Relaxed structures from a DFT study of interstitial H in amorphous In-Zn oxide (In:Zn = 2:1)

They can include metastable forms and reference structures, such as a clean host or a free molecule. Learned potentials proposed many of the starting structures, and made any amorphous part.

A periodic cell (HIn48O96Zn24, charge +1), relaxed in HSE06:
169
Lattice="13.0111 0 0 0 13.0111 0 0 0 13.0111" pbc="T T T"
O 4.916 6.248 0.109
In 12.129 8.139 0.136
O 8.167 6.536 0.223
Zn 1.626 6.327 0.335
O 5.59 8.992 0.343
In 1.914 9.697 0.284
O 7.865 2.821 0.421
O 4.152 3.611 0.489
In 11.916 4.071 0.601
O 11.025 2.024 0.772
In 2.075 3.13 0.921
In 2.07 12.878 0.882
O 12.723 6.06 0.951
O 6.668 11.43 0.996
Zn 5.972 3.008 1.114
O 2.785 7.997 1.239
O 10.713 11.185 1.258
O 0.091 12.658 1.342
Zn 6.635 0.273 1.38
O 9.933 4.569 1.375
In 6.427 7.172 1.359
Zn 5.026 10.505 1.44
O 3.11 11.155 1.383
In 9.294 9.566 1.543
O 10.736 8.088 1.65
O 0.317 9.466 1.574
O 2.213 5.108 1.838
O 6.341 4.96 1.911
H 3.592 7.827 1.859
In 9.272 2.526 1.954
In 9.507 6.484 1.967
O 2.489 1.477 2.1
In 4.244 5.279 2.099
O 0.206 3.286 2.167
O 8.31 0.673 2.472
In 12.318 1.385 2.479
Zn 9.594 12.302 2.48
O 8.002 7.892 2.603
O 5.868 1.64 2.69
O 4.72 7.3 2.721
In 12.372 11.015 2.709
Zn 0.405 5.291 2.772
Zn 1.322 8.394 2.86
O 8.924 10.617 3.276
O 5.075 10.379 3.37
Zn 2.983 11.234 3.391
In 3.974 1.882 3.459
O 11.249 12.657 3.451
O 10.649 2.297 3.61
O 8.21 3.417 3.709
Zn 6.58 4.548 3.756
O 4.557 3.983 3.886
O 0.739 6.927 3.907
In 7.046 10.513 3.917
O 1.01 11.73 3.937
O 9.899 6.181 4.02
O 2.518 9.399 3.992
In 7.371 1.496 4.323
O 12.136 9.344 4.254
O 3.681 12.922 4.277
O 12.203 4.828 4.42
In 4.521 8.61 4.395
In 10.167 4.107 4.548
O 12.933 1.448 4.638
Zn 8.196 7.391 4.629
In 11.703 7.131 4.707
O 2.497 2.394 4.884
In 10.875 0.719 5.149
O 6.833 8.79 5.122
O 6.738 12.247 5.085
In 0.593 3.404 5.162
O 6.974 5.854 5.17
In 1.683 0.44 5.255
In 1.006 10.225 5.399
Zn 10.724 9.821 5.561
O 8.877 1.04 5.74
In 1.85 6.78 5.739
O 3.91 7.206 5.771
O 6.327 2.556 5.862
In 3.849 3.799 5.924
O 9.902 8.024 5.937
In 4.659 11.997 5.863
O 1.963 4.787 6.067
O 4.592 9.978 6.224
O 10.027 11.458 6.199
O 2.413 11.7 6.288
O 9.474 3.758 6.473
In 7.443 4.301 6.531
Zn 5.66 6.608 6.609
O 12.722 6.913 6.593
O 1.659 8.678 6.608
In 8.184 12.252 6.668
O 12.391 10.204 6.833
Zn 6.361 9.403 6.927
O 12.595 3.451 6.996
O 11.204 0.686 7.209
O 1.308 0.975 7.308
O 5.103 4.861 7.252
O 3.915 2.378 7.442
O 5.413 12.855 7.578
Zn 0.01 8.564 7.691
In 3.445 8.756 7.651
In 12.589 5.267 7.808
O 7.657 6.077 7.824
In 9.416 7.142 7.758
In 5.832 1.907 7.893
In 9.412 2.106 7.861
O 7.34 10.705 7.906
In 11.393 11.692 7.886
O 5.412 8.082 8.005
In 12.635 1.806 8.249
In 2.064 12.232 8.246
O 7.482 3.191 8.423
O 8.319 0.352 8.456
O 10.73 5.776 8.493
O 2.64 6.865 8.542
Zn 2.719 2.132 8.845
Zn 3.91 5.352 8.75
O 2.597 10.286 8.947
O 0.136 12.042 9.083
In 6.332 12.158 9.299
O 10.891 2.317 9.366
O 9.498 8.392 9.418
Zn 8.399 9.979 9.403
O 10.305 11.042 9.502
In 7.151 4.979 9.56
O 0.016 8.655 9.589
O 2.839 0.359 9.811
O 0.941 2.388 9.75
O 0.122 5.553 9.847
Zn 5.458 7.848 9.934
O 5.857 1.16 9.991
O 3.404 3.825 10.022
O 5.344 5.909 10.069
Zn 9.286 12.586 10.135
In 1.703 7.34 10.337
Zn 11.059 9.188 10.379
In 0.514 10.534 10.413
In 10.99 5.649 10.512
Zn 3.573 10.41 10.614
O 7.754 11.455 10.618
In 1.431 4.157 10.74
O 8.768 5.701 10.709
O 6.972 8.748 10.658
O 3.661 8.46 10.824
Zn 1.087 0.837 11.006
O 5.066 11.52 10.985
O 9.079 1.047 11.332
O 6.689 3.898 11.349
In 4.298 0.502 11.362
In 7.208 1.848 11.507
In 10.95 1.917 11.492
In 8.644 7.715 11.471
O 12.299 0.343 11.576
O 10.86 7.44 11.593
In 4.552 4.739 11.69
O 2.466 5.776 11.663
O 10.702 4.045 11.808
O 2.006 11.057 11.773
O 12.055 10.128 11.872
O 1.034 8.056 12.233
In 6.819 10.366 12.151
O 2.529 1.106 12.35
O 0.63 3.445 12.48
Zn 4.208 7.874 12.524
In 8.528 4.591 12.553
O 8.66 9.442 12.652
O 5.746 1.111 12.806
Zn 11.805 11.917 12.797

A periodic cell (HIn48O96Zn24, charge -1), relaxed in r2SCAN:
169
Lattice="13.0111 0 0 0 13.0111 0 0 0 13.0111" pbc="T T T"
O 4.914 6.247 0.164
In 1.796 9.629 0.153
Zn 1.677 6.376 0.348
O 8.223 6.542 0.254
In 12.082 7.969 0.275
O 7.898 2.762 0.408
O 5.681 8.942 0.413
O 4.197 3.588 0.522
In 11.964 4.007 0.598
O 11.056 1.966 0.722
In 2.037 12.796 0.804
In 2.123 3.056 0.892
O 12.763 5.975 0.976
Zn 6.012 2.988 1.146
O 2.705 7.989 1.108
O 6.705 11.376 1.069
O 3.112 11.079 1.323
Zn 6.66 0.224 1.407
O 9.961 4.471 1.401
In 6.444 7.118 1.39
Zn 5.003 10.459 1.432
O 0.097 12.649 1.359
O 10.57 10.938 1.453
O 0.288 9.365 1.571
O 2.233 5.055 1.821
O 10.734 7.899 1.833
In 9.232 9.354 1.843
O 6.425 4.877 1.881
In 9.307 2.445 1.952
O 2.487 1.386 2.107
O 0.258 3.213 2.142
In 4.262 5.279 2.125
In 9.453 6.308 2.08
O 8.338 0.592 2.478
In 12.37 1.302 2.464
In 12.408 10.988 2.598
Zn 9.569 12.181 2.629
O 5.896 1.597 2.692
O 8.014 7.797 2.702
Zn 1.59 8.28 2.717
Zn 0.475 5.251 2.769
O 4.974 7.098 2.927
Zn 2.996 11.18 3.339
In 3.98 1.832 3.446
O 5.068 10.34 3.355
O 11.269 12.589 3.47
O 10.704 2.251 3.583
O 8.938 10.522 3.566
O 8.252 3.399 3.708
Zn 6.621 4.562 3.754
O 4.615 3.934 3.896
O 0.839 6.925 3.862
O 1.037 11.674 3.888
O 2.565 9.347 3.994
In 6.988 10.52 4.024
O 9.916 6.118 4.129
O 12.082 9.305 4.214
In 7.371 1.483 4.323
O 3.68 12.865 4.26
O 12.269 4.802 4.354
In 4.568 8.531 4.381
In 10.235 4.038 4.583
In 11.763 7.158 4.591
O 12.96 1.408 4.654
Zn 8.239 7.369 4.75
O 2.551 2.342 4.925
In 0.672 3.385 5.117
O 6.688 12.292 5.119
In 10.9 0.684 5.169
O 7.007 5.822 5.192
O 6.86 8.738 5.182
In 1.693 0.368 5.252
In 0.993 10.15 5.328
Zn 10.639 9.867 5.436
O 8.901 1.017 5.663
In 1.89 6.768 5.746
O 6.378 2.544 5.901
O 3.961 7.2 5.865
O 9.84 8.088 5.936
In 4.59 11.954 5.902
In 3.96 3.748 5.96
O 2.046 4.757 6.071
O 4.689 9.93 6.166
O 10.033 11.504 6.189
O 2.388 11.627 6.292
O 9.522 3.736 6.514
O 12.739 6.902 6.507
In 7.487 4.295 6.564
O 1.692 8.68 6.628
Zn 5.74 6.63 6.684
O 12.355 10.173 6.737
In 8.174 12.297 6.683
O 12.591 3.446 6.906
Zn 6.433 9.389 6.979
O 11.187 0.738 7.269
O 1.343 0.892 7.322
O 5.166 4.872 7.31
O 4.083 2.292 7.446
Zn 13.006 8.574 7.633
In 3.532 8.755 7.617
O 5.387 12.758 7.622
In 12.582 5.266 7.753
O 7.665 6.148 7.822
In 9.422 7.238 7.782
In 11.435 11.683 7.828
In 6.028 1.773 7.935
In 9.49 2.187 8.009
O 7.417 10.699 7.956
O 5.495 8.105 8.103
In 12.715 1.833 8.224
In 2.087 12.148 8.311
O 8.171 0.53 8.37
O 10.719 5.811 8.447
O 7.527 3.265 8.49
O 2.704 6.885 8.566
Zn 2.881 2.149 8.83
Zn 3.956 5.394 8.777
O 3.245 10.475 8.82
O 0.151 11.872 9.037
O 11.067 2.551 9.384
Zn 8.643 10.134 9.414
In 6.111 11.928 9.35
O 0.093 8.535 9.48
O 9.626 8.473 9.485
O 10.287 11.342 9.49
O 1.108 2.536 9.592
In 7.111 5.057 9.571
O 0.09 5.513 9.802
O 2.865 0.388 9.857
O 5.851 1.055 10.022
O 3.503 3.842 10.04
O 5.336 6.009 10.125
Zn 5.406 7.954 10.062
Zn 9.135 12.753 10.132
In 1.695 7.418 10.322
Zn 11.434 8.704 10.344
In 10.981 5.473 10.451
O 7.701 11.476 10.628
In 1.489 4.238 10.708
O 8.772 5.698 10.699
Zn 3.327 10.476 10.716
O 7.018 8.727 10.773
O 9.03 1.47 10.919
Zn 1.288 1.16 10.998
O 3.59 8.54 10.985
In 12.739 11.496 11.003
O 4.984 11.441 11.162
O 12.535 0.52 11.312
In 4.325 0.479 11.427
O 6.653 3.959 11.39
In 7.141 1.904 11.495
In 10.976 1.876 11.506
In 8.734 7.73 11.499
In 4.567 4.771 11.728
O 2.493 5.817 11.662
O 10.877 7.239 11.657
O 1.736 11.218 11.828
O 10.679 4.005 11.861
O 11.712 9.946 11.874
H 9.966 12.467 12.019
O 0.843 7.995 12.165
In 6.832 10.339 12.206
O 2.614 1.209 12.422
O 0.663 3.37 12.403
Zn 10.187 11.012 12.543
In 8.545 4.567 12.555
Zn 4.135 7.915 12.729
O 8.812 9.518 12.77
O 5.777 1.081 12.858

A periodic cell (HIn48O96Zn24, charge -1), relaxed in HSE06:
169
Lattice="13.0111 0 0 0 13.0111 0 0 0 13.0111" pbc="T T T"
O 4.902 6.251 0.164
In 1.759 9.653 0.168
O 7.951 2.784 0.311
Zn 1.684 6.381 0.343
O 8.211 6.569 0.267
In 12.086 7.972 0.298
O 4.184 3.605 0.464
In 11.977 4.027 0.548
O 5.691 8.934 0.457
O 11.069 2.002 0.651
In 2.054 12.812 0.789
In 2.133 3.068 0.857
O 6.596 11.439 0.932
O 12.76 5.982 0.966
Zn 6.015 2.976 1.059
O 2.661 8.014 1.117
Zn 6.696 0.261 1.31
O 9.971 4.505 1.339
O 3.09 11.091 1.331
In 6.436 7.113 1.403
Zn 4.998 10.474 1.441
O 0.127 12.666 1.383
O 0.258 9.397 1.591
O 10.548 10.946 1.596
O 2.244 5.049 1.811
O 10.706 7.925 1.805
In 9.334 2.466 1.871
O 6.418 4.848 1.851
In 9.205 9.366 1.913
O 2.531 1.411 2.063
O 0.259 3.217 2.069
In 4.272 5.25 2.101
In 9.468 6.321 2.061
O 8.365 0.628 2.328
In 12.385 1.325 2.409
In 12.407 11.026 2.637
O 5.904 1.59 2.658
O 8.018 7.769 2.731
Zn 1.531 8.291 2.727
Zn 0.473 5.234 2.756
O 4.971 7.054 2.934
Zn 9.534 12.228 2.864
O 5.072 10.248 3.348
Zn 2.984 11.174 3.339
In 4 1.804 3.434
O 10.748 2.307 3.506
O 11.315 12.622 3.53
O 8.3 3.386 3.638
O 8.822 10.531 3.594
Zn 6.636 4.525 3.723
O 4.63 3.908 3.874
O 0.817 6.907 3.869
O 1.031 11.671 3.914
O 2.533 9.348 3.989
O 9.965 6.089 4.088
In 7.421 1.498 4.221
In 6.921 10.401 4.164
O 12.084 9.278 4.289
O 3.681 12.845 4.261
O 12.294 4.768 4.369
In 4.484 8.487 4.361
O 0.003 1.461 4.606
In 10.242 4.044 4.559
In 11.772 7.13 4.645
Zn 8.264 7.314 4.773
O 2.584 2.335 4.905
O 8.972 0.513 5.145
In 10.993 0.886 5.13
In 0.717 3.393 5.142
In 1.714 0.37 5.225
O 7.071 5.739 5.18
O 6.583 12.169 5.2
O 6.869 8.637 5.307
In 0.997 10.16 5.353
Zn 10.711 9.782 5.59
In 1.87 6.742 5.738
O 6.479 2.504 5.843
O 3.939 7.168 5.848
In 3.978 3.773 5.921
In 4.551 11.922 5.941
O 2.081 4.75 6.044
O 9.902 7.963 5.953
O 4.655 9.888 6.157
O 2.377 11.63 6.292
O 9.496 3.472 6.436
O 12.75 6.855 6.546
In 7.527 4.257 6.577
Zn 5.767 6.641 6.637
O 1.684 8.644 6.59
In 8.185 12.235 6.588
O 9.848 11.066 6.666
O 12.423 10.221 6.802
O 12.613 3.429 6.906
Zn 6.379 9.399 7.055
O 11.132 0.695 7.21
O 1.346 0.898 7.266
O 5.178 4.894 7.264
O 4.119 2.357 7.423
In 3.498 8.733 7.614
Zn 0.037 8.565 7.652
O 5.148 12.741 7.718
In 6.032 1.726 7.836
In 12.515 5.226 7.774
O 7.681 6.151 7.803
In 9.415 7.255 7.824
In 11.434 11.696 7.892
O 7.961 0.66 8.046
O 7.339 10.748 8
O 5.444 8.091 8.126
In 12.722 1.784 8.178
In 9.42 2.165 8.214
In 2.107 12.178 8.299
O 7.531 3.313 8.52
O 10.654 5.764 8.453
O 2.689 6.901 8.597
Zn 3.967 5.413 8.741
Zn 2.911 2.178 8.813
O 2.995 10.373 8.835
O 0.153 12.045 9.045
O 11.116 2.514 9.348
Zn 8.761 10.272 9.276
In 6.208 12.028 9.337
O 1.102 2.547 9.547
O 0.062 8.519 9.5
O 9.615 8.537 9.473
In 7.114 5.11 9.564
O 10.425 11.375 9.666
O 2.867 0.424 9.834
O 0.037 5.499 9.792
O 5.885 1.101 9.984
O 3.481 3.876 10.023
O 5.327 6.008 10.112
Zn 5.367 7.957 10.083
In 1.714 7.48 10.345
Zn 11.42 8.801 10.374
In 10.976 5.58 10.469
O 7.749 11.466 10.641
O 9.068 1.439 10.74
In 1.475 4.263 10.66
O 8.764 5.77 10.707
Zn 3.345 10.504 10.691
O 6.968 8.691 10.847
Zn 9.343 12.54 10.791
Zn 1.287 1.198 10.977
O 3.585 8.571 11.038
In 12.771 11.549 10.987
O 4.997 11.487 11.075
In 4.353 0.514 11.377
O 12.528 0.552 11.368
In 7.189 1.967 11.398
In 11.004 1.952 11.446
O 6.67 4.002 11.366
In 8.713 7.786 11.525
O 2.461 5.839 11.636
In 4.548 4.804 11.704
O 10.855 7.319 11.669
O 10.69 4.05 11.805
O 1.733 11.225 11.84
O 11.763 10.023 11.912
O 0.822 8.024 12.177
In 6.809 10.326 12.185
O 2.635 1.187 12.394
O 0.688 3.393 12.364
H 9.94 12.513 12.374
In 8.533 4.624 12.539
Zn 10.256 10.947 12.709
O 5.819 1.17 12.774
Zn 4.13 7.941 12.787
O 8.8 9.543 12.83

A periodic cell (HIn48O96Zn24, charge -1), relaxed in r2SCAN:
169
Lattice="13.0111 0 0 0 13.0111 0 0 0 13.0111" pbc="T T T"
O 4.943 6.218 0.118
In 12.131 8.127 0.133
O 8.201 6.503 0.234
In 1.921 9.646 0.223
Zn 1.661 6.361 0.332
O 7.912 2.759 0.392
O 5.651 8.944 0.439
O 4.164 3.55 0.475
In 11.934 4.06 0.606
O 11.052 1.994 0.773
In 2.044 12.802 0.793
In 2.079 3.079 0.881
O 12.749 6.052 0.939
Zn 6.006 2.962 1.099
O 2.726 7.935 1.12
O 10.698 11.162 1.256
O 0.073 12.606 1.328
Zn 6.676 0.189 1.443
O 9.963 4.531 1.41
In 6.464 7.13 1.389
Zn 4.963 10.503 1.386
O 3.082 11.113 1.397
O 6.839 11.277 1.41
O 0.338 9.406 1.573
In 9.313 9.543 1.573
O 10.777 8.07 1.695
O 2.221 5.064 1.825
O 6.391 4.847 1.853
In 9.298 2.493 1.961
In 9.544 6.454 1.978
O 2.452 1.403 2.075
In 4.257 5.297 2.087
O 0.232 3.259 2.168
O 8.363 0.629 2.485
In 12.363 1.343 2.487
Zn 9.641 12.262 2.517
O 8.069 7.913 2.596
O 5.893 1.604 2.673
Zn 1.59 8.272 2.723
In 12.421 10.955 2.689
Zn 0.44 5.288 2.77
O 4.999 7.099 2.919
In 3.969 1.869 3.399
O 4.983 10.394 3.364
Zn 2.997 11.178 3.385
O 9.102 10.516 3.46
O 11.298 12.604 3.462
O 10.68 2.25 3.617
In 7.039 10.585 3.647
O 8.236 3.42 3.72
Zn 6.59 4.574 3.73
O 4.582 3.954 3.866
O 0.768 6.959 3.869
O 1.054 11.698 3.927
O 9.943 6.174 4.034
O 2.536 9.332 4.027
O 3.689 12.919 4.242
In 7.363 1.489 4.321
O 12.032 9.394 4.283
O 12.268 4.81 4.399
In 4.596 8.564 4.37
In 10.233 4.093 4.53
O 12.965 1.408 4.649
In 11.715 7.238 4.641
Zn 8.171 7.441 4.618
O 2.538 2.368 4.89
O 6.794 12.284 4.886
O 6.827 8.876 5.005
In 0.645 3.381 5.141
Zn 10.326 9.956 5.14
In 10.877 0.657 5.17
O 6.994 5.868 5.157
In 1.726 0.394 5.256
In 1.021 10.187 5.387
In 1.881 6.776 5.711
O 8.878 1.093 5.756
O 6.324 2.614 5.846
O 3.947 7.216 5.824
In 4.736 11.974 5.769
In 3.924 3.725 5.936
O 9.784 8.115 5.86
O 2.023 4.772 6.064
O 10.031 11.54 6.147
O 4.638 9.976 6.256
O 2.505 11.658 6.3
O 9.562 3.787 6.484
In 7.52 4.3 6.494
O 12.686 6.938 6.54
Zn 5.681 6.581 6.647
O 1.672 8.646 6.639
In 8.11 12.299 6.648
Zn 6.416 9.361 6.869
O 12.561 10.323 6.897
O 12.639 3.419 6.986
O 11.232 0.697 7.235
O 1.356 0.921 7.308
O 5.124 4.826 7.293
O 5.838 12.875 7.317
O 3.987 2.248 7.451
In 12.554 5.267 7.744
In 9.399 7.199 7.698
Zn 12.978 8.586 7.65
In 3.481 8.765 7.66
O 7.653 6.077 7.796
O 7.468 10.626 7.825
In 5.94 1.879 7.91
In 9.499 2.106 7.865
In 11.362 11.665 7.875
O 5.462 8.07 8.027
In 12.7 1.773 8.264
In 2.017 12.136 8.251
O 7.546 3.184 8.422
O 8.428 0.371 8.461
O 10.706 5.812 8.454
O 2.677 6.85 8.544
Zn 3.911 5.331 8.753
Zn 2.829 2.037 8.9
O 2.43 10.183 9.088
H 4.838 10.757 9.194
In 6.167 11.938 9.185
O 0.104 12.102 9.167
O 10.976 2.397 9.39
O 9.466 8.359 9.43
Zn 8.373 9.956 9.423
In 7.131 4.971 9.54
O 12.904 8.601 9.543
O 10.26 10.999 9.5
O 2.939 0.217 9.811
O 1.037 2.287 9.762
O 0.114 5.502 9.802
O 5.851 0.966 9.995
O 3.43 3.784 9.994
Zn 5.409 7.861 9.985
O 5.337 5.908 10.08
Zn 9.214 12.542 10.105
In 1.703 7.32 10.306
Zn 11.042 9.148 10.357
In 0.506 10.46 10.396
In 10.982 5.619 10.48
O 7.617 11.453 10.607
In 1.432 4.107 10.712
O 8.751 5.669 10.696
O 6.962 8.726 10.684
Zn 3.626 10.423 10.672
O 3.675 8.445 10.917
Zn 1.113 0.685 10.96
O 9.12 0.982 11.34
O 6.673 3.818 11.312
In 4.334 0.379 11.478
In 7.23 1.76 11.481
In 10.986 1.896 11.502
In 8.641 7.692 11.475
O 12.323 0.315 11.607
O 10.834 7.396 11.608
In 4.549 4.717 11.695
O 2.452 5.729 11.653
O 10.682 4.037 11.821
O 1.906 11.148 11.822
O 4.889 11.366 11.82
O 11.996 10.102 11.862
O 0.953 8.079 12.094
In 6.79 10.319 12.211
O 2.532 1.125 12.321
O 0.597 3.401 12.451
In 8.53 4.548 12.543
Zn 4.159 7.885 12.692
O 8.666 9.448 12.664
Zn 11.794 11.88 12.78
O 5.831 1.035 12.876

A periodic cell (HIn48O96Zn24, charge -1), relaxed in HSE06:
169
Lattice="13.0111 0 0 0 13.0111 0 0 0 13.0111" pbc="T T T"
O 4.943 6.22 0.129
In 12.127 8.123 0.11
O 8.195 6.493 0.234
In 1.884 9.662 0.228
Zn 1.656 6.364 0.34
O 7.911 2.777 0.397
O 4.162 3.569 0.459
O 5.664 8.945 0.451
In 11.947 4.045 0.576
O 11.04 2 0.766
In 2.095 3.116 0.898
O 12.746 6.035 0.933
In 2.057 12.845 0.87
Zn 5.998 2.975 1.106
O 2.7 7.965 1.114
O 10.704 11.16 1.267
Zn 6.681 0.21 1.45
O 9.972 4.537 1.371
In 6.47 7.125 1.392
Zn 4.954 10.517 1.369
O 3.058 11.128 1.395
O 6.816 11.297 1.436
O 0.085 12.632 1.354
O 10.76 8.061 1.638
O 0.314 9.423 1.571
In 9.319 9.537 1.571
O 2.234 5.075 1.847
O 6.369 4.852 1.88
In 9.302 2.509 1.954
In 9.56 6.443 1.974
O 2.505 1.458 2.081
O 0.228 3.246 2.128
In 4.263 5.306 2.101
O 8.374 0.649 2.485
In 12.346 1.36 2.486
Zn 9.633 12.258 2.524
O 8.087 7.867 2.599
O 5.897 1.619 2.699
Zn 1.558 8.286 2.723
In 12.416 10.968 2.7
Zn 0.424 5.269 2.773
O 4.995 7.112 2.909
In 3.986 1.874 3.442
O 4.96 10.394 3.352
O 9.064 10.507 3.435
Zn 2.992 11.17 3.392
O 11.292 12.611 3.465
O 10.684 2.255 3.61
In 7.008 10.614 3.634
O 8.262 3.431 3.71
Zn 6.592 4.561 3.75
O 4.574 3.951 3.893
O 0.746 6.958 3.869
O 1.044 11.69 3.945
O 10.025 6.155 4.008
O 2.517 9.329 4.03
In 7.392 1.509 4.318
O 11.998 9.385 4.268
O 3.682 12.921 4.264
O 12.306 4.747 4.41
In 4.583 8.575 4.351
In 10.262 4.089 4.532
O 12.976 1.408 4.647
In 11.721 7.256 4.649
Zn 8.142 7.46 4.615
O 2.545 2.358 4.925
O 6.786 12.283 4.899
O 6.796 8.9 4.98
Zn 10.302 9.941 5.14
In 10.893 0.665 5.161
In 0.662 3.363 5.192
O 7.012 5.863 5.173
In 1.721 0.392 5.274
In 1.034 10.196 5.407
O 8.898 1.069 5.732
In 1.878 6.776 5.683
O 3.932 7.229 5.791
In 4.731 11.982 5.781
O 6.374 2.619 5.852
O 9.743 8.089 5.866
In 3.913 3.739 5.953
O 2.034 4.787 6.051
O 4.611 9.992 6.247
O 10.02 11.518 6.155
O 2.485 11.669 6.315
O 9.568 3.76 6.471
In 7.539 4.306 6.512
O 12.676 6.925 6.538
Zn 5.655 6.58 6.62
O 1.671 8.629 6.624
In 8.118 12.293 6.633
Zn 6.388 9.382 6.852
O 12.547 10.302 6.875
O 12.68 3.426 7.035
O 11.254 0.683 7.214
O 1.357 0.919 7.321
O 5.11 4.843 7.28
O 5.815 12.884 7.321
O 4.012 2.286 7.475
Zn 12.99 8.58 7.648
In 9.393 7.189 7.71
In 3.471 8.767 7.651
In 9.504 2.091 7.849
In 12.545 5.275 7.755
O 7.675 6.051 7.819
O 7.453 10.638 7.809
In 5.955 1.878 7.901
In 11.368 11.653 7.855
O 5.448 8.073 8.002
In 12.704 1.759 8.276
In 2.025 12.142 8.269
O 8.421 0.377 8.426
O 7.545 3.183 8.422
O 10.707 5.819 8.462
O 2.688 6.871 8.57
Zn 3.92 5.338 8.762
Zn 2.843 2.037 8.916
O 2.45 10.18 9.059
O 0.104 12.07 9.145
H 4.841 10.765 9.182
In 6.163 11.943 9.173
O 10.963 2.334 9.377
O 9.461 8.361 9.421
Zn 8.378 9.962 9.396
O 12.916 8.604 9.54
O 10.257 11.012 9.473
In 7.147 4.959 9.555
O 2.957 0.218 9.812
O 1.037 2.288 9.771
O 0.099 5.484 9.801
O 5.858 0.952 10.001
O 3.419 3.806 10.01
Zn 5.415 7.851 9.965
O 5.358 5.894 10.084
Zn 9.183 12.546 10.081
In 1.742 7.338 10.331
Zn 11.045 9.148 10.339
In 0.504 10.453 10.38
In 10.984 5.623 10.482
O 7.604 11.432 10.588
In 1.43 4.119 10.705
O 8.759 5.664 10.71
O 6.969 8.699 10.69
Zn 3.615 10.408 10.679
O 3.692 8.436 10.929
Zn 1.114 0.719 11.002
O 9.092 0.986 11.326
O 6.685 3.816 11.314
In 4.345 0.347 11.482
In 7.214 1.768 11.488
In 10.957 1.877 11.492
In 8.642 7.688 11.485
O 12.314 0.324 11.614
O 10.829 7.396 11.594
In 4.544 4.737 11.699
O 2.446 5.74 11.655
O 10.706 4.021 11.794
O 11.999 10.104 11.847
O 1.914 11.088 11.781
O 4.899 11.347 11.831
O 0.943 8.078 12.096
In 6.782 10.292 12.188
O 2.553 1.062 12.339
O 0.643 3.412 12.453
In 8.54 4.549 12.542
Zn 4.159 7.893 12.721
O 8.642 9.439 12.682
Zn 11.799 11.873 12.782
O 5.831 1.037 12.873
